Relaxed structures from a DFT study of Cl on C's site next to interstitial H in SiC (P63mc)

They can include metastable forms and reference structures, such as a clean host or a free molecule. Learned potentials proposed many of the starting structures, and made any amorphous part.

A periodic cell (C199ClHSi200, charge +2), relaxed in HSE06:
401
Lattice="15.3642 0 0 -7.6821 13.3058 0 0 0 20.1129" pbc="T T T"
C 3.131 0.01 1.848
C 15.305 0.01 1.848
Cl -6.146 10.645 1.836
C 9.218 0.002 1.884
C 1.536 2.705 1.856
C 4.618 2.672 1.882
C 7.684 2.66 1.884
C 10.753 2.66 1.884
C 13.818 2.672 1.882
C -0.005 5.33 1.884
C 3.077 5.33 1.884
C 6.146 5.311 1.88
C 9.218 5.323 1.885
C 12.291 5.311 1.88
C -1.533 7.982 1.885
C 1.536 7.986 1.884
C 4.606 7.982 1.885
C 7.672 7.956 1.878
C 10.764 7.956 1.878
C -3.046 10.642 1.879
C 6.118 10.642 1.879
C 0.011 10.65 1.88
C 3.061 10.65 1.88
C -1.531 13.304 1.886
C 4.603 13.304 1.886
Si -0.002 1.806 2.52
Si 3.074 1.806 2.52
Si 6.146 1.78 2.517
Si 9.218 1.774 2.516
Si 12.291 1.78 2.517
Si -1.534 4.433 2.516
Si 4.607 4.433 2.516
Si 7.682 4.427 2.517
Si 10.755 4.427 2.517
Si 1.536 4.453 2.508
Si -3.042 7.054 2.519
Si 0.006 7.093 2.517
Si 3.066 7.093 2.517
Si 6.114 7.054 2.519
Si 9.218 7.075 2.536
Si -1.487 9.75 2.519
Si 1.536 9.756 2.517
Si 4.559 9.75 2.519
Si -3.057 12.429 2.527
Si 0.006 12.425 2.518
Si 3.066 12.425 2.518
Si 6.129 12.429 2.527
Si -4.323 9.589 2.628
Si 7.395 9.589 2.628
Si -6.146 12.99 2.709
H 1.536 1.036 3.272
C -0.026 1.793 4.426
C 3.099 1.793 4.426
C 6.15 1.776 4.409
C 9.218 1.774 4.407
C 12.287 1.776 4.409
C -1.539 4.44 4.408
C 1.536 4.443 4.402
C 4.612 4.44 4.408
C 7.682 4.435 4.407
C 10.755 4.435 4.407
C -3.071 7.093 4.408
C 0 7.098 4.406
C 3.072 7.098 4.406
C 6.143 7.093 4.408
C 9.218 7.095 4.417
C -4.592 9.742 4.425
C 7.664 9.742 4.425
C -1.532 9.757 4.408
C 1.536 9.758 4.406
C 4.604 9.757 4.408
C -3.071 12.418 4.414
C 0.001 12.419 4.408
C 3.071 12.419 4.408
C 6.143 12.418 4.414
C -6.146 12.409 4.457
Si 6.154 0.006 5.036
Si 9.218 0.003 5.033
Si 12.283 0.006 5.036
Si 1.536 2.674 5.04
Si 4.624 2.672 5.046
Si 7.685 2.659 5.033
Si 10.752 2.659 5.033
Si 13.812 2.672 5.046
Si 0 5.323 5.031
Si 3.072 5.323 5.031
Si 6.144 5.315 5.036
Si 9.218 5.309 5.038
Si 12.292 5.315 5.036
Si -1.53 7.98 5.037
Si 1.536 7.984 5.032
Si 4.602 7.98 5.037
Si 0.007 10.649 5.036
Si 3.065 10.649 5.036
Si 9.218 10.641 5.034
Si 3.094 0.017 5.069
Si 15.342 0.017 5.069
Si 7.677 7.953 5.06
Si 10.76 7.953 5.06
Si -3.046 10.658 5.057
Si 6.118 10.658 5.057
C 3.078 0.003 6.936
C 6.147 0.001 6.918
C 9.218 0.001 6.916
C 12.29 0.001 6.918
C 15.359 0.003 6.936
C 1.536 2.665 6.921
C 4.615 2.665 6.926
C 7.683 2.662 6.917
C 10.754 2.662 6.917
C 13.821 2.665 6.926
C -3.074 5.323 6.918
C -0.001 5.323 6.915
C 3.073 5.323 6.915
C 6.146 5.323 6.918
C 9.218 5.321 6.918
C -4.608 7.98 6.926
C -1.536 7.983 6.916
C 1.536 7.984 6.914
C 4.609 7.983 6.916
C 7.681 7.98 6.926
C -3.071 10.644 6.925
C 0 10.645 6.916
C 3.072 10.645 6.916
C 6.143 10.644 6.925
C 9.218 10.637 6.908
Si 7.684 0.889 7.548
Si 10.752 0.889 7.548
Si 9.218 3.545 7.549
Si -0.003 3.551 7.55
Si 3.075 3.551 7.55
Si -1.535 6.207 7.548
Si 1.536 6.209 7.546
Si 4.608 6.207 7.548
Si 0.002 8.871 7.547
Si 3.07 8.871 7.547
Si 1.536 11.534 7.548
Si 1.536 0.894 7.556
Si 4.617 0.893 7.558
Si 13.82 0.893 7.558
Si 6.149 3.549 7.553
Si 12.287 3.549 7.553
Si 7.681 6.202 7.554
Si 10.755 6.202 7.554
Si -3.068 8.868 7.554
Si 6.14 8.868 7.554
Si 9.218 8.866 7.555
Si -4.608 11.532 7.553
Si -1.531 11.536 7.553
Si 4.603 11.536 7.553
Si 7.68 11.532 7.553
C 1.536 0.889 9.441
C 4.611 0.888 9.443
C 7.683 0.888 9.437
C 10.754 0.888 9.437
C 13.825 0.888 9.443
C -0.001 3.549 9.438
C 3.073 3.549 9.438
C 6.148 3.549 9.44
C 9.218 3.548 9.437
C 12.289 3.549 9.44
C -1.537 6.209 9.436
C 1.536 6.21 9.435
C 4.609 6.209 9.436
C 7.682 6.209 9.44
C 10.754 6.209 9.44
C -3.073 8.87 9.438
C 0 8.871 9.435
C 3.072 8.871 9.435
C 6.145 8.87 9.438
C 9.218 8.87 9.439
C -4.611 11.53 9.438
C -1.536 11.532 9.439
C 1.536 11.532 9.436
C 4.609 11.532 9.439
C 7.683 11.53 9.438
Si -0.001 0.002 10.059
Si 3.073 0.002 10.059
Si 6.148 0.001 10.06
Si 9.218 0.001 10.058
Si 12.289 0.001 10.06
Si -1.538 2.663 10.06
Si 1.536 2.664 10.059
Si 4.61 2.663 10.06
Si 7.683 2.661 10.06
Si 10.754 2.661 10.06
Si -3.072 5.322 10.06
Si 0 5.323 10.058
Si 3.072 5.323 10.058
Si 6.145 5.322 10.06
Si 9.218 5.32 10.06
Si -4.608 7.982 10.06
Si -1.534 7.982 10.057
Si 1.536 7.983 10.057
Si 4.607 7.982 10.057
Si 7.681 7.982 10.06
Si -6.146 10.644 10.06
Si -3.072 10.644 10.059
Si 0.001 10.644 10.058
Si 3.071 10.644 10.058
Si 6.144 10.644 10.059
C 0 0 11.944
C 3.073 0 11.944
C 6.147 0 11.944
C 9.218 0 11.943
C 12.29 0 11.944
C -1.538 2.662 11.943
C 1.536 2.662 11.942
C 4.61 2.662 11.943
C 7.682 2.661 11.944
C 10.754 2.661 11.944
C -3.073 5.322 11.943
C 0 5.323 11.942
C 3.072 5.323 11.942
C 6.145 5.322 11.943
C 9.218 5.321 11.944
C -4.609 7.983 11.944
C -1.536 7.983 11.941
C 1.536 7.984 11.941
C 4.608 7.983 11.941
C 7.681 7.983 11.944
C -6.146 10.644 11.944
C -3.073 10.644 11.943
C 0.001 10.645 11.942
C 3.072 10.645 11.942
C 6.145 10.644 11.943
Si 0 1.777 12.566
Si 3.073 1.777 12.566
Si 6.146 1.775 12.57
Si 9.218 1.774 12.571
Si 12.29 1.775 12.57
Si -1.536 4.436 12.569
Si 1.536 4.436 12.569
Si 4.608 4.436 12.569
Si 7.681 4.434 12.57
Si 10.755 4.434 12.57
Si -3.07 7.095 12.566
Si 0.001 7.096 12.568
Si 3.071 7.096 12.568
Si 6.143 7.095 12.566
Si 9.218 7.094 12.567
Si -4.609 9.757 12.567
Si -1.534 9.756 12.566
Si 1.536 9.757 12.569
Si 4.606 9.756 12.566
Si 7.681 9.757 12.567
Si -6.146 12.419 12.567
Si -3.071 12.42 12.567
Si 0.001 12.418 12.57
Si 3.071 12.418 12.57
Si 6.143 12.42 12.567
C 0 1.777 14.457
C 3.073 1.777 14.457
C 6.146 1.774 14.461
C 9.218 1.773 14.462
C 12.291 1.774 14.461
C -1.536 4.436 14.461
C 1.536 4.436 14.461
C 4.608 4.436 14.461
C 7.681 4.435 14.462
C 10.755 4.435 14.462
C -3.069 7.094 14.458
C 0.001 7.096 14.46
C 3.071 7.096 14.46
C 6.142 7.094 14.458
C 9.218 7.094 14.459
C -4.609 9.757 14.464
C -1.533 9.755 14.457
C 1.536 9.757 14.461
C 4.605 9.755 14.457
C 7.681 9.757 14.464
C -6.146 12.418 14.464
C -3.072 12.419 14.459
C 0.001 12.418 14.462
C 3.072 12.418 14.462
C 6.144 12.419 14.459
Si -0.003 0.007 15.066
Si 3.076 0.007 15.066
Si 6.149 0.001 15.077
Si 9.218 0 15.08
Si 12.288 0.001 15.077
Si -1.538 2.663 15.077
Si 1.536 2.664 15.077
Si 4.61 2.663 15.077
Si 7.683 2.66 15.08
Si 10.754 2.66 15.08
Si -3.072 5.32 15.078
Si 0 5.323 15.079
Si 3.072 5.323 15.079
Si 6.144 5.32 15.078
Si 9.218 5.319 15.078
Si -4.604 7.976 15.065
Si -1.533 7.981 15.076
Si 1.536 7.983 15.079
Si 4.605 7.981 15.076
Si 7.677 7.976 15.065
Si -6.146 10.644 15.07
Si -3.065 10.643 15.065
Si 0.002 10.644 15.078
Si 3.07 10.644 15.078
Si 6.137 10.643 15.065
C -0.004 0.011 16.955
C 3.076 0.011 16.955
C 6.148 0 16.966
C 9.218 0 16.969
C 12.289 0 16.966
C -1.538 2.664 16.963
C 1.536 2.663 16.965
C 4.61 2.664 16.963
C 7.682 2.66 16.968
C 10.754 2.66 16.968
C -3.071 5.32 16.967
C 0 5.323 16.966
C 3.072 5.323 16.966
C 6.143 5.32 16.967
C 9.218 5.32 16.968
C -4.6 7.973 16.955
C -1.534 7.982 16.966
C 1.536 7.982 16.968
C 4.606 7.982 16.966
C 7.672 7.973 16.955
C -3.06 10.64 16.954
C 0.002 10.643 16.968
C 3.07 10.643 16.968
C 6.133 10.64 16.954
C 9.218 10.642 16.992
Si 9.218 8.824 17.538
Si -4.571 11.552 17.538
Si 7.643 11.552 17.538
Si 1.536 0.895 17.586
Si 4.618 0.896 17.588
Si 7.684 0.888 17.595
Si 10.753 0.888 17.595
Si 13.819 0.896 17.588
Si 6.146 3.546 17.592
Si 9.218 3.545 17.595
Si 12.29 3.546 17.592
Si -0.003 3.551 17.591
Si 3.075 3.551 17.591
Si -1.535 6.207 17.592
Si 1.536 6.208 17.595
Si 4.607 6.207 17.592
Si 7.679 6.198 17.589
Si 10.758 6.198 17.589
Si -3.066 8.866 17.581
Si 0.003 8.87 17.593
Si 3.07 8.87 17.593
Si 6.138 8.866 17.581
Si -1.527 11.535 17.589
Si 1.536 11.533 17.593
Si 4.599 11.535 17.589
C 1.536 0.89 19.484
C 4.613 0.889 19.48
C 7.682 0.886 19.489
C 10.754 0.886 19.489
C 13.823 0.889 19.48
C 6.148 3.547 19.485
C 9.218 3.548 19.49
C 12.289 3.547 19.485
C -0.005 3.551 19.481
C 3.077 3.551 19.481
C -1.537 6.209 19.487
C 1.536 6.209 19.489
C 4.61 6.209 19.487
C 7.682 6.207 19.487
C 10.755 6.207 19.487
C 9.218 8.835 19.452
C -3.07 8.867 19.482
C 0.001 8.871 19.489
C 3.072 8.871 19.489
C 6.142 8.867 19.482
C -4.583 11.541 19.451
C -1.536 11.532 19.488
C 1.536 11.534 19.487
C 4.608 11.532 19.488
C 7.655 11.541 19.451
Si 9.218 10.641 19.629
Si -0.006 0.019 20.093
Si 3.078 0.019 20.093
Si 6.148 0.004 20.11
Si 9.218 0.002 20.11
Si 12.289 0.004 20.11
Si -1.538 2.666 20.11
Si 1.536 2.68 20.1
Si 4.611 2.666 20.11
Si 7.682 2.66 20.11
Si 10.754 2.66 20.11
Si -3.069 5.315 20.105
Si 0 5.322 20.109
Si 3.072 5.322 20.109
Si 6.141 5.315 20.105
Si 9.218 5.317 20.109
Si -4.589 7.97 20.09
Si -1.527 7.977 20.106
Si 1.536 7.981 20.109
Si 4.599 7.977 20.106
Si 7.662 7.97 20.09
Si -3.055 10.631 20.09
Si 0.006 10.644 20.105
Si 3.067 10.644 20.105
Si 6.127 10.631 20.09

A periodic cell (C199ClHSi200, charge +1, net moment 1 μB), relaxed in HSE06:
401
Lattice="15.3642 0 0 -7.6821 13.3058 0 0 0 20.1129" pbc="T T T"
Si 15.36 0 -0.001
Si -1.536 2.662 -0.001
Si 1.535 2.663 0
Si 10.756 2.665 -0.001
Si -3.074 5.322 -0.001
Si -0.001 5.321 -0.001
Si 3.072 5.326 0
Si 9.22 5.327 0
Si 4.611 7.983 -0.001
Si 7.682 7.982 -0.002
Si 10.751 7.979 -0.001
C 3.033 0.042 1.847
C -3.053 10.586 1.847
Cl -1.531 13.301 1.846
C 9.248 -0.001 1.879
C 12.3 0.005 1.881
C 15.351 0.003 1.883
C -1.537 2.663 1.885
C 1.53 2.668 1.887
C 4.562 2.69 1.856
C 7.734 2.684 1.857
C 10.759 2.661 1.887
C -3.072 5.321 1.885
C -0.002 5.321 1.885
C 3.065 5.336 1.885
C 6.144 5.347 1.871
C 9.223 5.332 1.885
C -1.532 7.977 1.885
C 1.537 7.972 1.881
C 4.605 7.988 1.885
C 7.68 7.981 1.885
C 10.75 7.973 1.883
C 0.018 10.616 1.877
C 3.076 10.643 1.885
C 6.137 10.647 1.885
C 9.18 10.624 1.857
Si -0.004 1.774 2.516
Si 3.06 1.785 2.517
Si 9.232 1.785 2.524
Si 12.297 1.78 2.516
Si -1.538 4.435 2.515
Si 1.534 4.44 2.516
Si 10.754 4.441 2.516
Si 4.612 4.466 2.52
Si 7.678 4.464 2.522
Si -3.079 7.094 2.515
Si -0.001 7.088 2.516
Si 3.074 7.096 2.516
Si 6.145 7.107 2.509
Si 9.219 7.098 2.515
Si -4.635 9.745 2.52
Si -1.536 9.739 2.523
Si 1.565 9.721 2.517
Si 4.613 9.755 2.516
Si 7.668 9.75 2.507
Si -6.168 12.404 2.519
Si 3.117 12.413 2.518
Si 6.148 12.42 2.515
Si 0.262 12.265 2.611
Si 6.147 2.357 2.705
Si -3.551 12.141 2.7
H -4.727 11.461 3.264
C -0.004 1.778 4.409
C 3.075 1.778 4.412
C 9.218 1.777 4.413
C 12.291 1.775 4.408
C -1.537 4.436 4.407
C 1.534 4.438 4.408
C 4.6 4.445 4.414
C 7.691 4.444 4.416
C 10.756 4.437 4.409
C -3.072 7.093 4.409
C 0 7.096 4.407
C 3.071 7.1 4.408
C 6.144 7.098 4.403
C 9.217 7.095 4.41
C -4.612 9.727 4.427
C -1.535 9.756 4.412
C 1.539 9.755 4.407
C 4.608 9.758 4.407
C 7.676 9.756 4.403
C -6.174 12.433 4.426
C 0.02 12.411 4.42
C 3.077 12.42 4.408
C 6.14 12.42 4.408
C 6.151 1.8 4.451
C -3.064 12.423 4.457
Si 6.15 0.009 5.028
Si 12.297 0.004 5.034
Si 15.348 0.009 5.043
Si -1.536 2.665 5.031
Si 1.531 2.666 5.031
Si 10.762 2.667 5.033
Si -3.071 5.321 5.031
Si -0.002 5.321 5.03
Si 3.065 5.329 5.036
Si 6.145 5.327 5.03
Si 9.224 5.329 5.037
Si -1.538 7.975 5.033
Si 1.537 7.977 5.033
Si 4.61 7.983 5.029
Si 7.68 7.983 5.028
Si 10.753 7.966 5.044
Si 3.078 10.642 5.034
Si 6.145 10.645 5.029
Si 9.209 10.64 5.037
Si 3.051 0.013 5.063
Si 9.242 0.013 5.051
Si 4.59 2.682 5.064
Si 7.702 2.683 5.067
Si -3.076 10.621 5.065
Si 0.002 10.62 5.051
C 3.067 0.004 6.935
C 6.151 0.003 6.911
C 9.221 0.002 6.924
C 12.29 0.002 6.918
C 15.357 0.004 6.926
C -1.538 2.662 6.917
C 1.534 2.663 6.918
C 4.604 2.666 6.935
C 7.688 2.666 6.936
C 10.756 2.663 6.918
C -3.073 5.322 6.917
C -0.001 5.323 6.916
C 3.069 5.325 6.921
C 6.145 5.324 6.916
C 9.221 5.324 6.922
C -1.537 7.983 6.917
C 1.535 7.984 6.917
C 4.609 7.984 6.914
C 7.681 7.984 6.915
C 10.755 7.977 6.927
C -3.073 10.639 6.935
C 0.001 10.644 6.923
C 3.073 10.645 6.916
C 6.145 10.645 6.915
C 9.215 10.644 6.921
Si -0.002 3.55 7.546
Si 12.293 3.55 7.547
Si -1.537 6.208 7.546
Si 1.534 6.21 7.548
Si 4.608 6.211 7.546
Si 7.683 6.211 7.546
Si -0.001 8.866 7.55
Si 3.073 8.869 7.545
Si 6.146 8.871 7.544
Si 9.217 8.868 7.548
Si 4.611 11.532 7.546
Si 7.679 11.533 7.548
Si 1.528 0.892 7.555
Si 4.609 0.889 7.552
Si 7.685 0.89 7.554
Si 10.76 0.891 7.551
Si 13.825 0.891 7.551
Si 3.065 3.553 7.555
Si 6.145 3.555 7.554
Si 9.226 3.554 7.556
Si 10.756 6.207 7.553
Si -3.074 8.862 7.556
Si -4.615 11.53 7.553
Si -1.537 11.533 7.551
Si 1.54 11.53 7.55
C 1.534 0.889 9.442
C 4.611 0.887 9.439
C 7.682 0.887 9.44
C 10.755 0.888 9.439
C 13.825 0.889 9.439
C -0.001 3.549 9.437
C 3.07 3.55 9.442
C 9.221 3.55 9.443
C 12.291 3.549 9.437
C 6.146 3.55 9.441
C -1.537 6.209 9.437
C 1.534 6.21 9.437
C 4.608 6.21 9.436
C 7.682 6.21 9.437
C 10.756 6.208 9.441
C -3.073 8.869 9.442
C -0.001 8.871 9.438
C 3.072 8.871 9.435
C 6.145 8.871 9.435
C 9.218 8.87 9.438
C -4.611 11.532 9.44
C -1.536 11.533 9.438
C 1.537 11.532 9.437
C 4.609 11.533 9.435
C 7.681 11.533 9.437
Si 3.071 0.001 10.058
Si 6.146 0.001 10.06
Si 9.22 0 10.059
Si 12.291 0 10.058
Si 15.361 0.001 10.059
Si -1.537 2.663 10.059
Si 1.533 2.663 10.061
Si 4.608 2.663 10.058
Si 7.683 2.663 10.059
Si 10.757 2.663 10.06
Si -3.072 5.322 10.059
Si -0.001 5.323 10.058
Si 3.071 5.325 10.058
Si 6.145 5.325 10.058
Si 9.219 5.324 10.06
Si -1.537 7.982 10.059
Si 1.537 7.983 10.057
Si 4.609 7.984 10.056
Si 7.681 7.984 10.057
Si 10.754 7.982 10.059
Si -3.074 10.644 10.058
Si 0 10.644 10.058
Si 3.074 10.644 10.056
Si 6.145 10.645 10.057
Si 9.216 10.644 10.058
C -0.002 0.001 11.943
C 3.072 0 11.943
C 6.146 0 11.944
C 9.219 0 11.943
C 12.291 0 11.942
C -1.537 2.662 11.944
C 1.535 2.662 11.944
C 4.609 2.662 11.943
C 7.682 2.662 11.943
C 10.756 2.662 11.944
C -3.072 5.322 11.944
C -0.001 5.323 11.943
C 3.072 5.324 11.942
C 6.145 5.324 11.942
C 9.218 5.323 11.944
C -4.61 7.983 11.943
C -1.536 7.982 11.943
C 1.536 7.983 11.941
C 4.609 7.984 11.941
C 7.681 7.984 11.942
C -3.073 10.645 11.943
C 0 10.644 11.942
C 3.074 10.644 11.94
C 6.145 10.645 11.942
C 9.217 10.644 11.942
Si -0.001 1.775 12.57
Si 3.071 1.775 12.568
Si 6.145 1.775 12.567
Si 9.22 1.775 12.568
Si 12.292 1.774 12.571
Si -1.536 4.436 12.571
Si 1.536 4.437 12.57
Si 4.609 4.438 12.567
Si 7.682 4.438 12.568
Si 10.755 4.436 12.57
Si -3.073 7.096 12.57
Si 0.001 7.096 12.57
Si 3.073 7.097 12.569
Si 6.145 7.098 12.569
Si 9.217 7.097 12.57
Si -4.612 9.757 12.567
Si -1.537 9.756 12.567
Si 1.539 9.756 12.566
Si 4.61 9.757 12.569
Si 7.681 9.757 12.569
Si -6.148 12.418 12.567
Si -3.074 12.419 12.567
Si 0.001 12.418 12.566
Si 3.075 12.418 12.567
Si 6.145 12.418 12.569
C -0.001 1.774 14.461
C 3.072 1.775 14.459
C 6.146 1.775 14.461
C 9.22 1.775 14.459
C 12.292 1.774 14.462
C -1.536 4.435 14.462
C 1.536 4.436 14.461
C 4.609 4.439 14.458
C 7.682 4.439 14.458
C 10.755 4.436 14.462
C -3.073 7.096 14.461
C 0.001 7.096 14.461
C 3.073 7.097 14.46
C 6.145 7.097 14.461
C 9.217 7.097 14.46
C -4.613 9.756 14.457
C -1.536 9.756 14.458
C 1.54 9.755 14.457
C 4.61 9.757 14.46
C 7.681 9.757 14.46
C -6.149 12.417 14.458
C -3.074 12.418 14.461
C 0.001 12.418 14.46
C 3.076 12.417 14.458
C 6.145 12.418 14.461
Si 3.066 -0.001 15.069
Si 6.146 0 15.068
Si 9.225 -0.001 15.068
Si 12.293 0 15.08
Si 15.362 0 15.078
Si -1.536 2.662 15.082
Si 1.534 2.663 15.079
Si 4.607 2.667 15.069
Si 7.684 2.667 15.069
Si 10.757 2.662 15.079
Si -3.072 5.322 15.082
Si 0 5.322 15.082
Si 3.072 5.324 15.079
Si 6.145 5.325 15.079
Si 9.219 5.324 15.079
Si -1.536 7.981 15.078
Si 1.538 7.982 15.079
Si 4.61 7.984 15.081
Si 7.681 7.984 15.08
Si 10.754 7.981 15.078
Si -3.077 10.639 15.068
Si 0.005 10.639 15.067
Si 3.076 10.643 15.077
Si 6.145 10.644 15.08
Si 9.216 10.643 15.078
C 6.147 -0.001 16.974
C 12.293 -0.001 16.967
C 15.362 0 16.964
C -1.537 2.662 16.968
C 1.535 2.663 16.965
C 4.607 2.671 16.956
C 7.685 2.671 16.956
C 10.757 2.662 16.967
C -3.073 5.322 16.968
C 0 5.322 16.968
C 3.072 5.325 16.965
C 6.145 5.324 16.966
C 9.219 5.325 16.964
C -1.536 7.981 16.965
C 1.538 7.982 16.967
C 4.61 7.984 16.968
C 7.681 7.983 16.966
C 10.753 7.981 16.963
C -3.08 10.636 16.955
C 0.009 10.636 16.954
C 3.075 10.643 16.966
C 6.145 10.644 16.967
C 9.216 10.643 16.965
C -4.619 13.303 16.956
C 1.547 13.302 16.955
Si 4.583 0.903 17.546
Si 7.712 0.903 17.545
Si -1.535 11.497 17.543
Si 1.527 0.89 17.59
Si 10.763 0.89 17.591
Si 13.828 0.889 17.595
Si -0.002 3.549 17.597
Si 12.293 3.549 17.597
Si 3.066 3.555 17.591
Si 6.146 3.554 17.589
Si 9.225 3.556 17.591
Si -1.537 6.207 17.597
Si 1.536 6.208 17.595
Si 4.608 6.211 17.595
Si 7.684 6.211 17.594
Si 10.755 6.209 17.595
Si -3.076 8.86 17.589
Si 0.002 8.861 17.59
Si 3.075 8.868 17.595
Si 6.146 8.87 17.597
Si 9.217 8.867 17.593
Si -4.615 11.528 17.588
Si 1.543 11.528 17.584
Si 4.612 11.531 17.595
Si 7.679 11.533 17.593
C -1.531 11.503 19.448
C 1.533 0.89 19.48
C 4.594 0.898 19.453
C 7.707 0.897 19.452
C 10.756 0.888 19.488
C 13.828 0.889 19.486
C 0 3.548 19.489
C 12.291 3.548 19.49
C 3.07 3.551 19.482
C 6.147 3.551 19.485
C 9.222 3.551 19.482
C -1.536 6.208 19.489
C 1.535 6.208 19.487
C 4.606 6.21 19.486
C 7.685 6.209 19.485
C 10.756 6.208 19.486
C -3.073 8.864 19.479
C 0 8.868 19.487
C 3.073 8.87 19.489
C 6.146 8.871 19.49
C 9.218 8.865 19.481
C -4.612 11.529 19.484
C 1.541 11.529 19.482
C 4.609 11.533 19.488
C 7.677 11.535 19.482
Si -1.533 13.302 19.712
Si 12.298 0.001 20.107
Si 4.606 2.679 20.097
Si 7.688 2.678 20.097
Si 6.146 5.336 20.107
Si -1.539 7.979 20.11
Si 1.539 7.977 20.107
Si -3.084 10.629 20.093
Si 0.018 10.633 20.092
Si 3.082 10.639 20.108
Si 6.146 10.644 20.111
Si 9.203 10.635 20.101
Si -4.625 13.303 20.095
Si 1.553 13.297 20.094
